Relaxed structures from a DFT study of flake-C13 adsorbed on Mo(110)

They can include metastable forms and reference structures, such as a clean host or a free molecule. Learned potentials proposed many of the starting structures, and made any amorphous part.

A slab (C13Mo100), relaxed in rev-vdW-DF2 with the first 50 atoms held:
113
Lattice="13.6343 0 0 -4.5448 12.8545 0 0 0 22.5" pbc="T T F"
Mo 0 0 6
Mo 2.727 0 6
Mo 5.454 0 6
Mo 8.181 0 6
Mo 10.907 0 6
Mo -0.909 2.571 6
Mo 1.818 2.571 6
Mo 4.545 2.571 6
Mo 7.272 2.571 6
Mo 9.998 2.571 6
Mo -1.818 5.142 6
Mo 0.909 5.142 6
Mo 3.636 5.142 6
Mo 6.363 5.142 6
Mo 9.089 5.142 6
Mo -2.727 7.713 6
Mo 0 7.713 6
Mo 2.727 7.713 6
Mo 5.454 7.713 6
Mo 8.181 7.713 6
Mo -3.636 10.284 6
Mo -0.909 10.284 6
Mo 1.818 10.284 6
Mo 4.545 10.284 6
Mo 7.272 10.284 6
Mo 0.909 1.286 8.226
Mo 3.636 1.286 8.226
Mo 6.363 1.286 8.226
Mo 9.089 1.286 8.226
Mo 11.816 1.286 8.226
Mo 0 3.856 8.226
Mo 2.727 3.856 8.226
Mo 5.454 3.856 8.226
Mo 8.181 3.856 8.226
Mo 10.907 3.856 8.226
Mo -0.909 6.427 8.226
Mo 1.818 6.427 8.226
Mo 4.545 6.427 8.226
Mo 7.272 6.427 8.226
Mo 9.999 6.427 8.226
Mo -1.818 8.998 8.226
Mo 0.909 8.998 8.226
Mo 3.636 8.998 8.226
Mo 6.363 8.998 8.226
Mo 9.089 8.998 8.226
Mo -2.727 11.569 8.226
Mo 0 11.569 8.226
Mo 2.727 11.569 8.226
Mo 5.454 11.569 8.226
Mo 8.181 11.569 8.226
Mo 0.019 7.698 10.287
Mo 0.92 5.111 10.448
Mo 2.759 7.712 10.448
Mo 10.865 7.693 10.423
Mo -0.905 10.329 10.424
Mo 2.705 0.007 10.461
Mo 5.461 0.011 10.477
Mo 8.188 0.006 10.488
Mo 10.903 0.003 10.469
Mo 13.628 0.003 10.466
Mo -0.902 2.574 10.488
Mo 1.815 2.564 10.46
Mo 4.55 2.566 10.459
Mo 7.277 2.567 10.464
Mo 9.996 2.562 10.488
Mo 3.637 5.141 10.474
Mo 6.368 5.138 10.459
Mo 9.082 5.13 10.476
Mo 11.8 5.107 10.451
Mo 5.458 7.718 10.46
Mo 8.165 7.73 10.459
Mo -3.629 10.278 10.502
Mo 1.845 10.311 10.45
Mo 4.545 10.276 10.487
Mo 7.267 10.289 10.465
Mo -0.867 6.445 12.414
Mo 0.907 8.953 12.41
Mo -1.774 8.968 12.514
Mo 0.909 1.291 12.627
Mo 3.621 1.28 12.606
Mo 6.357 1.258 12.601
Mo 9.096 1.282 12.611
Mo 11.823 1.328 12.617
Mo 2.788 3.806 12.603
Mo 5.498 3.825 12.609
Mo 8.206 3.871 12.601
Mo 4.61 6.387 12.603
Mo 7.27 6.443 12.605
Mo 6.356 8.996 12.627
Mo 5.416 11.548 12.617
Mo 8.126 11.608 12.589
Mo 10.954 3.911 12.688
Mo 1.929 6.348 12.716
Mo 9.946 6.431 12.701
Mo 9.017 9.009 12.744
Mo 2.694 11.509 12.684
Mo -2.759 11.631 12.747
Mo -0.018 11.614 12.703
Mo 0.057 3.866 12.768
Mo 3.641 8.943 12.772
C -2.966 9.8 14.145
C -0.914 5.224 14.181
C 0.386 5.855 14.241
C -2.112 6.062 14.2
C 1.871 7.959 14.242
C 10.503 8.374 14.205
C 2.031 9.396 14.186
C 0.841 10.245 14.202
C -1.678 10.433 14.211
C 0.583 7.292 14.503
C -1.962 7.513 14.479
C -0.477 9.618 14.481
C -0.643 8.158 14.577

A slab (C13Mo100), relaxed in rev-vdW-DF2 with the first 50 atoms held:
113
Lattice="13.6343 0 0 -4.5448 12.8545 0 0 0 22.5" pbc="T T F"
Mo 0 0 6
Mo 2.727 0 6
Mo 5.454 0 6
Mo 8.181 0 6
Mo 10.907 0 6
Mo -0.909 2.571 6
Mo 1.818 2.571 6
Mo 4.545 2.571 6
Mo 7.272 2.571 6
Mo 9.998 2.571 6
Mo -1.818 5.142 6
Mo 0.909 5.142 6
Mo 3.636 5.142 6
Mo 6.363 5.142 6
Mo 9.089 5.142 6
Mo -2.727 7.713 6
Mo 0 7.713 6
Mo 2.727 7.713 6
Mo 5.454 7.713 6
Mo 8.181 7.713 6
Mo -3.636 10.284 6
Mo -0.909 10.284 6
Mo 1.818 10.284 6
Mo 4.545 10.284 6
Mo 7.272 10.284 6
Mo 0.909 1.286 8.226
Mo 3.636 1.286 8.226
Mo 6.363 1.286 8.226
Mo 9.089 1.286 8.226
Mo 11.816 1.286 8.226
Mo 0 3.856 8.226
Mo 2.727 3.856 8.226
Mo 5.454 3.856 8.226
Mo 8.181 3.856 8.226
Mo 10.907 3.856 8.226
Mo -0.909 6.427 8.226
Mo 1.818 6.427 8.226
Mo 4.545 6.427 8.226
Mo 7.272 6.427 8.226
Mo 9.999 6.427 8.226
Mo -1.818 8.998 8.226
Mo 0.909 8.998 8.226
Mo 3.636 8.998 8.226
Mo 6.363 8.998 8.226
Mo 9.089 8.998 8.226
Mo -2.727 11.569 8.226
Mo 0 11.569 8.226
Mo 2.727 11.569 8.226
Mo 5.454 11.569 8.226
Mo 8.181 11.569 8.226
Mo 0.002 -0.001 10.341
Mo 2.759 0.072 10.411
Mo -0.853 2.627 10.411
Mo 3.663 5.181 10.438
Mo 7.237 10.233 10.447
Mo 9.972 10.218 10.387
Mo 6.308 12.804 10.382
Mo 1.848 2.613 10.479
Mo 4.559 2.608 10.459
Mo 7.285 2.554 10.474
Mo 9.994 2.577 10.454
Mo 6.376 5.144 10.477
Mo 9.114 5.121 10.486
Mo 0.939 5.168 10.46
Mo 11.806 5.157 10.478
Mo -0.021 7.719 10.475
Mo 2.723 7.724 10.477
Mo 5.452 7.712 10.479
Mo 8.193 7.682 10.482
Mo 10.896 7.702 10.496
Mo -0.9 10.28 10.454
Mo 1.791 10.298 10.483
Mo 4.509 10.284 10.48
Mo 3.626 12.841 10.492
Mo 0.923 12.852 10.478
Mo 11.77 1.325 12.344
Mo -2.658 11.541 12.36
Mo 8.2 11.594 12.44
Mo 6.372 1.252 12.633
Mo 5.424 3.843 12.589
Mo 8.211 3.785 12.594
Mo -0.951 6.426 12.633
Mo 1.815 6.393 12.589
Mo 4.522 6.396 12.598
Mo 7.301 6.435 12.595
Mo 10 6.369 12.632
Mo 0.835 8.996 12.594
Mo 3.632 9.027 12.595
Mo 6.341 8.972 12.605
Mo 2.67 11.554 12.629
Mo 0.847 1.196 12.701
Mo 3.735 1.239 12.665
Mo 9.108 1.202 12.733
Mo 2.713 3.835 12.731
Mo -0.08 3.936 12.66
Mo -1.91 8.989 12.736
Mo 10.922 3.717 12.814
Mo 9.075 9.066 12.796
Mo -0.11 11.531 12.781
Mo 5.513 11.581 12.782
C 10.856 0.516 14.215
C -3.185 10.409 14.229
C 2.38 1.212 14.34
C 1.79 2.524 14.262
C 0.356 2.658 14.331
C 8.999 10.569 14.295
C 6.941 12.051 14.278
C 11.655 1.704 14.414
C -2.335 11.55 14.432
C 1.579 0.029 14.641
C -0.511 1.522 14.629
C 8.338 11.827 14.658
C 0.111 0.185 14.787
